Relaxed surfaces of Bi4As3Se (Pm)

Miller indices refer to the conventional cell with roughly a = 7.6 Å, b = 4.2 Å, c = 7.6 Å, beta = 107.8°. A slab's termination, or an adsorbate's site, needn't be the most stable one. Unless it was free, the lattice is the bulk crystal's, which may come from another functional.

A (011) slab (9 As, 12 Bi and 3 Se atoms), relaxed in r2SCAN+rVV10 with the first 8 atoms held:
24
Lattice="7.4325 0 0 -2.2701 8.3239 0 0 0 24.3834" pbc="T T F"
Bi 1.5 7.189 10.808
Bi 2.667 3.239 10.928
Se 1.63 0.587 11.788
As 0.467 4.752 11.789
Bi 6.287 2.041 12.615
Bi 5.161 6.28 12.659
As 4.148 3.717 13.569
As 3.037 7.891 13.576
Bi 4.648 0.658 7.239
Bi 2.727 5.275 7.468
As 0.67 6.957 8.07
Se 1.643 2.868 8.189
Bi 5.004 8.305 8.803
Bi -0.847 4.212 9.239
As 5.299 1.704 9.704
As 4.153 5.792 9.833
Bi 2.504 1.006 14.687
Bi 1.395 4.99 14.705
As 0.173 2.5 15.132
Se -0.817 6.722 15.183
Bi 3.628 8.025 16.338
Bi 4.772 3.818 16.361
As 2.625 5.489 17.114
As 3.772 1.348 17.155

A (100) slab (6 As, 8 Bi and 2 Se atoms), relaxed in r2SCAN+rVV10 with the first 8 atoms held:
16
Lattice="4.1164 0 0 0 7.5826 0 0 0 26.5564" pbc="T T F"
As 2.058 1.401 10.736
As 0 5.187 10.764
Bi 0 0.008 12.235
Bi 2.058 3.881 12.2
As 0 2.506 14.322
Se 2.058 6.309 14.347
Bi 2.058 1.258 15.796
Bi 0 4.826 15.899
As 0 0.269 7.05
Se 2.058 4.018 7.242
Bi 2.058 6.679 8.541
Bi 0 2.619 8.578
As 2.058 3.616 17.928
As 0 7.41 17.856
Bi 0 2.137 19.341
Bi 2.058 6.158 19.269

A (10-1) slab (9 As, 12 Bi and 3 Se atoms), relaxed in r2SCAN+rVV10 with the first 8 atoms held:
24
Lattice="4.1164 0 0 0 8.8878 0 0 0 29.7912" pbc="T T F"
Bi 2.058 6.941 13.28
Bi 2.058 2.491 13.354
As 0 4.42 13.462
As 0 8.874 13.456
Bi 0 0.262 16.261
Bi 0 4.559 16.263
As 2.058 2.298 16.469
Se 2.058 6.691 16.511
Bi 2.058 2.649 7.278
Bi 2.058 7.09 7.327
As 0 4.505 7.404
As 0 0.074 7.457
Bi 0 0.125 10.229
Bi 0 4.718 10.169
As 2.058 6.686 10.276
Se 2.058 2.177 10.356
Bi 2.058 2.458 19.357
As 0 4.362 19.514
Bi 2.058 6.894 19.6
As 0 8.819 19.614
Bi 0 4.636 22.309
Bi 0 0.086 22.382
As 2.058 6.499 22.467
Se 2.058 1.953 22.574

A (211) slab (15 As, 20 Bi and 5 Se atoms), relaxed in r2SCAN+rVV10 with the first 16 atoms held:
40
Lattice="8.6279 0 0 -1.9723 10.9147 0 0 0 25.4005" pbc="T T F"
As 2.106 1.828 10.746
As 6.414 1.843 10.723
Bi 8.62 0 11.119
Bi 2.262 10.907 11.067
Se 0.129 8.632 11.947
As 4.453 8.653 11.931
Bi 6.532 6.773 12.264
Bi 2.415 6.787 12.411
As 0.142 4.578 13.097
As 4.45 4.593 13.074
Bi 2.271 2.743 13.418
Bi 6.657 2.75 13.469
Se 0.138 0.468 14.297
As 4.461 0.488 14.282
Bi 4.568 9.523 14.614
Bi 0.451 9.537 14.762
As -0.022 3.295 7.291
Se 4.306 3.118 7.375
Bi 6.558 1.499 7.842
Bi 2.07 1.513 7.862
As 2.245 9.983 8.447
As 6.588 9.983 8.465
Bi 0.124 8.25 8.921
Bi 4.417 8.312 9.055
As 6.485 5.933 9.586
Se 2.182 5.854 9.687
Bi -0.056 4.11 9.914
Bi 4.459 4.098 10.18
As 2.314 7.324 15.369
As 6.715 7.318 15.377
Bi 0.203 5.467 15.737
Bi 4.623 5.578 16.072
As 2.37 3.218 16.336
Se 6.532 3.286 16.463
Bi 4.467 1.488 16.866
Bi 0.554 1.299 17.086
As 4.624 9.897 17.548
As 0.313 10.12 17.572
Bi 6.848 8.343 17.947
Bi 3.104 7.71 18.001

A (30-1) slab (15 As, 20 Bi and 5 Se atoms), relaxed in r2SCAN+rVV10 with the first 20 atoms held:
40
Lattice="4.1164 0 0 0 21.7132 0 0 0 29.0073" pbc="T T F"
Bi 0 0.009 11.871
Bi 0 10.745 11.955
As 0 5.384 12.172
As 0 16.235 12.183
Bi 2.058 3.681 13.103
Bi 2.058 14.573 13.169
As 2.058 8.982 13.386
Se 2.058 19.821 13.449
Bi 0 7.176 14.348
Bi 0 17.912 14.432
As 0 12.551 14.649
As 0 1.689 14.659
Bi 2.058 0.027 15.645
Bi 2.058 10.848 15.58
Se 2.058 5.274 15.925
As 2.058 16.149 15.863
Bi 0 14.343 16.824
Bi 0 3.366 16.908
As 0 8.855 17.136
As 0 19.718 17.125
As 0 2.277 7.15
Bi 2.058 0.767 8.215
Se 2.058 5.59 8.455
Bi 0 3.936 9.363
As 0 9.19 9.62
As 0 20.022 9.686
Bi 2.058 7.594 10.616
Bi 2.058 18.448 10.645
As 2.058 1.737 10.918
Se 2.058 12.561 11.121
Bi 2.058 18.043 18.022
Bi 2.058 7.262 18.248
As 2.058 1.598 18.414
Se 2.058 12.293 18.447
Bi 0 10.572 19.302
Bi 0 21.434 19.298
As 0 5.096 19.577
Bi 2.058 3.482 20.558
As 2.058 8.563 20.861
Bi 0 6.902 21.711

A (112) slab (15 As, 20 Bi and 5 Se atoms), relaxed in r2SCAN+rVV10 with the first 14 atoms held:
40
Lattice="8.4963 0 0 2.0028 11.0119 0 0 0 26.1029" pbc="T T F"
Se 2.423 1.975 11.398
As 6.637 1.988 11.383
Bi 8.491 4.088 11.775
Bi 4.327 4.189 11.962
As 6.62 6.136 12.548
As 2.403 6.136 12.574
Bi 4.304 8.189 12.951
Bi 8.503 8.292 13.028
As 6.646 10.285 13.749
Se 2.431 10.273 13.763
Bi 6.497 1.373 14.141
Bi 2.333 1.474 14.328
As 4.626 3.421 14.914
As 8.905 3.421 14.94
Bi 7.808 9.192 7.569
As 4.428 0.51 7.935
As 8.633 0.78 7.934
Bi 6.436 2.352 8.502
Bi 1.932 2.731 8.541
As 8.682 4.846 9.094
Se 4.485 4.95 9.152
Bi 6.32 7.068 9.529
Bi 2.142 6.692 9.794
As 8.752 8.919 10.146
As 4.386 8.967 10.261
Bi 6.309 10.902 10.648
Bi 2.091 10.988 10.611
Bi 6.554 5.543 15.402
Bi 2.257 5.443 15.603
Se 8.856 7.481 15.807
As 4.648 7.505 15.976
Bi 6.41 9.684 16.48
Bi 2.366 9.713 16.728
As 6.795 0.594 17.026
As 2.499 0.556 17.053
Bi 8.497 2.665 17.599
Bi 4.429 2.977 17.734
Se 6.638 4.576 18.276
As 2.487 4.927 18.323
Bi 3.908 7.272 18.593

A (110) slab (9 As, 12 Bi and 3 Se atoms), relaxed in r2SCAN+rVV10 with the first 8 atoms held:
24
Lattice="7.5826 0 0 2.2252 8.1997 0 0 0 24.1204" pbc="T T F"
As 6.181 2.333 10.79
As 7.302 6.399 10.81
Bi 3.701 1.067 11.525
Bi 4.982 5.034 11.602
As 2.396 3.343 12.584
Se 3.499 7.41 12.603
Bi 7.574 2.07 13.323
Bi 8.55 6.157 13.33
As 6.562 0.105 7.188
As 7.68 4.213 7.165
Bi 5.561 2.591 8.02
Bi 6.679 6.7 8.072
As 2.519 1.332 9
Se 3.593 5.404 9.091
Bi 1.312 3.841 9.592
Bi 2.459 8.073 9.627
As 6.144 4.378 14.308
As 4.921 0.413 14.431
Bi 3.565 2.999 15.077
Bi 4.809 7.281 15.139
Se 1.23 1.381 15.975
As 2.094 5.615 16.047
Bi 7.256 4.691 16.801
Bi 8.087 7.721 16.869

A (101) slab (18 As, 24 Bi and 6 Se atoms), relaxed in r2SCAN+rVV10 with the first 16 atoms held:
48
Lattice="8.2328 0 0 0 12.103 0 0 0 25.809" pbc="T T F"
Bi 0 5.963 11.673
Bi 4.116 5.963 11.673
Bi 0 12.014 11.82
Bi 4.116 12.014 11.82
As 0 3.152 11.89
As 4.116 3.152 11.89
As 0 9.21 11.9
As 4.116 9.21 11.9
Bi 2.058 2.936 13.818
Bi 6.175 2.936 13.818
Bi 2.058 9.062 13.827
Bi 6.175 9.062 13.827
As 2.058 0.069 14.085
As 6.175 0.069 14.085
Se 2.058 6.161 14.136
Se 6.175 6.161 14.136
Bi 0.52 11.549 7.068
Bi 3.597 11.549 7.068
Bi 4.622 5.536 7.172
Bi 7.727 5.536 7.172
As 4.171 2.862 7.429
As 8.179 2.862 7.429
As 0.076 8.893 7.417
As 4.041 8.893 7.417
Bi 2.058 3.038 9.246
Bi 6.175 8.981 9.223
Bi 6.175 2.748 9.354
Bi 2.058 8.714 9.361
Se 2.058 0.044 9.498
As 6.175 6.134 9.506
Se 6.175 12.101 9.749
As 2.058 5.958 9.771
Bi 0.009 0.014 16.256
Bi 4.107 0.014 16.256
As 4.131 9.306 16.349
As 8.218 9.306 16.349
As 4.119 3.249 16.408
As 8.231 3.249 16.408
Bi 4.137 6.086 16.586
Bi 8.213 6.086 16.586
Bi 2.058 9.028 18.216
Bi 6.175 9.035 18.244
Se 2.058 0.295 18.348
Se 6.175 0.286 18.339
Bi 2.058 3.031 18.262
Bi 6.175 3.019 18.26
As 2.058 6.305 18.489
As 6.175 6.3 18.523

A (30-1) slab (15 As, 20 Bi and 5 Se atoms), relaxed in r2SCAN+rVV10 with the first 12 atoms held:
40
Lattice="4.1164 0 0 0 21.7132 0 0 0 26.6255" pbc="T T F"
Bi 0 14.343 11.882
Bi 0 3.366 11.966
As 0 8.855 12.194
As 0 19.718 12.183
Bi 2.058 18.015 13.114
Bi 2.058 7.194 13.18
As 2.058 1.603 13.397
Se 2.058 12.441 13.46
Bi 0 10.532 14.442
Bi 0 21.51 14.359
As 0 5.171 14.659
As 0 16.022 14.67
As 0 16.592 7.127
As 0 5.837 7.193
Bi 2.058 4.295 8.151
As 2.058 9.343 8.207
Bi 2.058 15.072 8.194
Se 2.058 19.907 8.465
Bi 0 7.764 9.219
Bi 0 18.224 9.341
As 0 12.688 9.619
As 0 1.759 9.668
Bi 2.058 10.991 10.462
Bi 2.058 0.146 10.643
Se 2.058 5.178 10.916
As 2.058 16.06 10.908
Bi 2.058 3.53 15.607
Bi 2.058 14.406 15.767
As 2.058 8.745 15.908
Se 2.058 19.428 15.95
Bi 0 6.985 16.896
Bi 0 17.712 16.858
As 0 12.182 17.138
As 0 1.476 17.217
Bi 2.058 10.586 18.124
Se 2.058 5.105 18.368
As 2.058 15.679 18.413
Bi 2.058 0.556 18.829
Bi 0 3.279 19.245
Bi 0 14.023 19.259

A (211) slab (15 As, 20 Bi and 5 Se atoms), relaxed in r2SCAN+rVV10 with the first 16 atoms held:
40
Lattice="8.6279 0 0 -1.9723 10.9147 0 0 0 25.5503" pbc="T T F"
Se 0.129 8.632 10.804
As 4.453 8.653 10.788
Bi 6.532 6.773 11.121
Bi 2.415 6.787 11.269
As 4.45 4.593 11.931
As 0.142 4.578 11.954
Bi 2.271 2.743 12.275
Bi 6.657 2.75 12.327
As 4.461 0.488 13.139
Se 0.138 0.468 13.155
Bi 4.568 9.523 13.472
Bi 0.451 9.537 13.619
As 2.486 7.344 14.282
As 6.806 7.328 14.305
Bi 0.307 5.493 14.626
Bi 4.693 5.5 14.677
As 6.634 10.142 7.332
As 2.311 10.17 7.355
Bi 0.15 8.445 7.868
Bi 4.477 8.453 7.887
Se 2.27 5.835 8.531
As 6.59 5.935 8.475
Bi 4.569 4.1 8.935
Bi 0.051 4.184 9.044
As 2.211 1.887 9.637
As 6.518 1.897 9.666
Bi 0.074 0.096 9.973
Bi 4.349 0.11 9.96
As 2.462 3.265 15.436
Se 6.81 3.224 15.559
Bi 4.376 1.26 15.839
Bi 0.414 1.549 16.25
As 4.712 10.075 16.383
As 0.464 10.099 16.455
Bi 6.688 8.235 16.956
Bi 2.605 8.408 16.982
As 0.403 5.915 17.592
Se 4.879 6.098 17.732
Bi 1.932 3.691 18.083
Bi 6.922 4.331 18.114

A (21-2) slab (15 As, 20 Bi and 5 Se atoms), relaxed in r2SCAN+rVV10 with the first 12 atoms held:
40
Lattice="8.8878 0 0 4.5706 10.2168 0 0 0 26.4729" pbc="T T F"
Bi 4.582 9.947 11.93
Bi 8.879 9.949 11.928
As 4.584 4.71 12.105
As 9.039 4.707 12.11
Bi 10.968 6.429 13.242
Bi 6.517 6.473 13.182
Se 6.767 1.242 13.348
As 2.273 1.267 13.314
Bi 4.309 3.049 14.366
Bi 8.899 3.047 14.368
As 4.584 8.027 14.543
As 9.039 8.024 14.548
As 4.418 7.974 7.211
As 8.867 7.98 7.241
As 6.635 4.627 8.296
Bi 6.547 9.378 8.297
Bi 11.027 9.404 8.279
Se 2.236 4.694 8.437
Bi 4.494 6.166 9.271
Bi 8.664 6.241 9.335
As 4.451 1.339 9.677
As 8.918 1.342 9.677
Bi 6.56 2.974 10.547
Bi 2.136 2.935 10.575
As 6.812 8.254 10.916
Se 11.266 8.294 10.896
Bi 6.681 9.682 15.503
Bi 11.111 9.562 15.687
Se 6.744 4.788 15.826
As 2.376 4.609 15.859
Bi 4.39 6.403 16.78
Bi 8.822 6.394 16.818
As 4.547 1.212 17.04
As 8.99 1.229 17.011
Bi 2.241 2.681 18.002
Bi 6.733 2.369 18.303
Se 6.969 7.964 18.28
As 11.151 8.116 18.27
Bi 8.948 9.641 19.128
Bi 12.823 10.049 19.289

A (20-3) slab (24 As, 32 Bi and 8 Se atoms), relaxed in r2SCAN+rVV10 with the first 17 atoms held:
64
Lattice="4.1164 0 0 0 22.9061 0 0 0 35.0468" pbc="T T F"
Bi 0 21.295 15.277
Bi 2.058 10.047 15.377
Se 2.058 0.38 16.079
As 0 11.865 16.057
Bi 0 2.817 16.487
Bi 2.058 14.307 16.62
As 2.058 4.726 17.226
As 0 16.139 17.233
Bi 0 6.961 17.625
Bi 2.058 18.619 17.724
Se 2.058 8.952 18.427
As 0 20.437 18.404
Bi 0 11.39 18.835
Bi 2.058 22.879 18.968
As 0 1.805 19.581
As 2.058 13.298 19.573
Bi 0 15.533 19.972
Bi 2.058 2.906 7.564
As 0 4.726 7.883
Bi 2.058 7.467 8.52
As 0 9.246 9.046
Bi 0 22.884 9.69
Bi 2.058 11.859 9.759
As 2.058 1.998 10.24
As 0 13.64 10.33
Bi 0 4.169 10.665
Bi 2.058 16.237 10.689
Se 2.058 6.275 11.21
Bi 2.058 20.526 11.195
As 0 17.971 11.382
Bi 0 8.739 11.795
As 2.058 10.628 12.42
As 0 22.037 12.398
Bi 0 12.941 13.018
Bi 2.058 1.521 13.176
As 0 3.349 13.638
Se 2.058 14.881 13.676
Bi 0 17.389 14.082
Bi 2.058 5.823 14.239
As 0 7.613 14.866
As 2.058 19.186 14.922
Bi 2.058 4.12 20.094
As 0 5.955 20.709
Se 2.058 17.407 20.678
Bi 0 19.885 21.223
Bi 2.058 8.318 21.462
As 2.058 21.715 21.73
As 0 10.185 21.942
Bi 2.058 12.665 22.419
Bi 0 1.078 22.656
Se 2.058 2.933 23.05
As 0 14.452 23.06
Bi 0 5.489 23.488
Bi 2.058 16.885 23.849
As 2.058 7.243 24.138
As 0 18.745 24.257
Bi 0 9.619 24.657
Bi 2.058 21.366 24.749
As 0 0.225 25.327
Se 2.058 11.369 25.343
Bi 0 14.033 25.83
As 2.058 15.794 26.468
Bi 0 18.35 26.99
Se 2.058 20.118 27.504
